Relaxed point defects in PtPdSe2 (P42/m)

Each is one defect in a periodic cell, named by the atoms that it adds and removes. Nearby atoms may have rearranged, and its site needn't be the most stable one. Unless it was free, the lattice is the bulk crystal's, which may come from another functional.

One Se vacancy (Pd24Pt24Se47), relaxed in r2SCAN:
95
Lattice="0 11.6482 -7.0898 11.6482 0 -7.0898 0 -11.6482 -7.0898" pbc="T T T"
Pd 9.981 -3.144 -17.739
Pd 10.123 0.555 -17.711
Se 9.6 -1.294 -16.145
Se 7.908 4.514 -16.144
Se 10.498 -4.728 -15.974
Pt 7.148 -1.322 -16.007
Se 4.697 -1.159 -15.968
Se 6.941 1.118 -15.964
Pt 4.493 1.271 -15.998
Se 10.512 6.94 -15.956
Pt 10.339 -7.166 -15.931
Pt 10.349 4.498 -15.918
Se 7.104 -3.756 -15.79
Se 10.371 2.064 -15.742
Pd 5.28 -4.263 -14.186
Pt 8.948 -4.161 -14.212
Pd 3.149 -1.679 -14.15
Pd 11.141 -1.592 -14.16
Pd 8.503 1.661 -14.175
Pd 6.356 4.251 -14.187
Pt 8.959 7.49 -14.188
Pd 11.081 10.129 -14.156
Se 10.374 -9.554 -12.592
Se 7.133 -3.752 -12.6
Se 1.269 -2.073 -12.577
Se 10.364 2.055 -12.594
Se 4.515 3.737 -12.603
Se 7.121 7.889 -12.592
Pt 10.375 -7.101 -12.461
Se 10.566 -4.646 -12.5
Se 4.726 -1.14 -12.376
Se 6.943 1.117 -12.391
Pt 4.503 1.293 -12.366
Pt 10.34 4.49 -12.441
Se 10.513 6.931 -12.423
Pt 7.167 -1.317 -12.346
Se 7.925 -7.127 -12.229
Se 3.746 -4.521 -12.212
Se 9.627 -1.273 -12.211
Se 2.065 1.273 -12.188
Se 7.898 4.502 -12.22
Se 9.558 10.379 -12.194
Pd 10.044 -3.129 -10.659
Pd 4.232 5.298 -10.665
Pt 4.052 8.984 -10.66
Pt 7.501 -8.97 -10.64
Pd 4.262 -6.373 -10.642
Pd 7.393 -5.299 -10.646
Pt 4.145 -2.684 -10.612
Pd 1.525 -0.56 -10.597
Pd 10.119 0.539 -10.622
Pt 7.481 2.67 -10.623
Pd 1.674 3.179 -10.637
Pd 7.367 6.338 -10.643
Se 2.068 -10.394 -9.062
Se 9.561 -1.293 -9.061
Se 2.052 1.285 -9.051
Se 3.721 7.128 -9.064
Se 3.741 -4.542 -9.046
Se 7.894 4.512 -9.046
Se 1.126 -6.97 -8.886
Pt 7.116 -1.322 -8.885
Pt 4.48 1.301 -8.852
Pt 1.29 -4.519 -8.804
Se 4.658 -1.141 -8.818
Se 6.923 1.118 -8.847
Se 1.131 4.717 -8.842
Pt 1.296 7.149 -8.809
Se 4.522 -7.931 -8.69
Se 7.126 -3.758 -8.692
Se 10.365 2.054 -8.654
Se 4.521 3.753 -8.682
Se 1.27 -2.103 -8.597
Se 1.27 9.585 -8.615
Pd 0.542 -10.143 -7.081
Pt 2.678 -7.512 -7.111
Pd 5.3 -4.279 -7.102
Pd 3.093 -1.874 -7.055
Pd 0.533 1.481 -7.078
Pd 8.503 1.661 -7.077
Pt 2.684 4.143 -7.087
Pd 6.357 4.265 -7.088
Pt 1.338 -4.47 -5.637
Se 4.52 3.727 -5.503
Se 1.146 -6.896 -5.351
Se 4.674 -1.151 -5.327
Se 6.929 1.118 -5.304
Pt 4.491 1.28 -5.304
Se 1.13 4.688 -5.321
Pt 1.303 7.136 -5.336
Se 3.716 -4.491 -5.199
Pt 7.121 -1.321 -5.248
Se 2.054 1.177 -5.129
Pd 1.657 3.083 -3.567
Pd 1.545 -0.598 -3.481
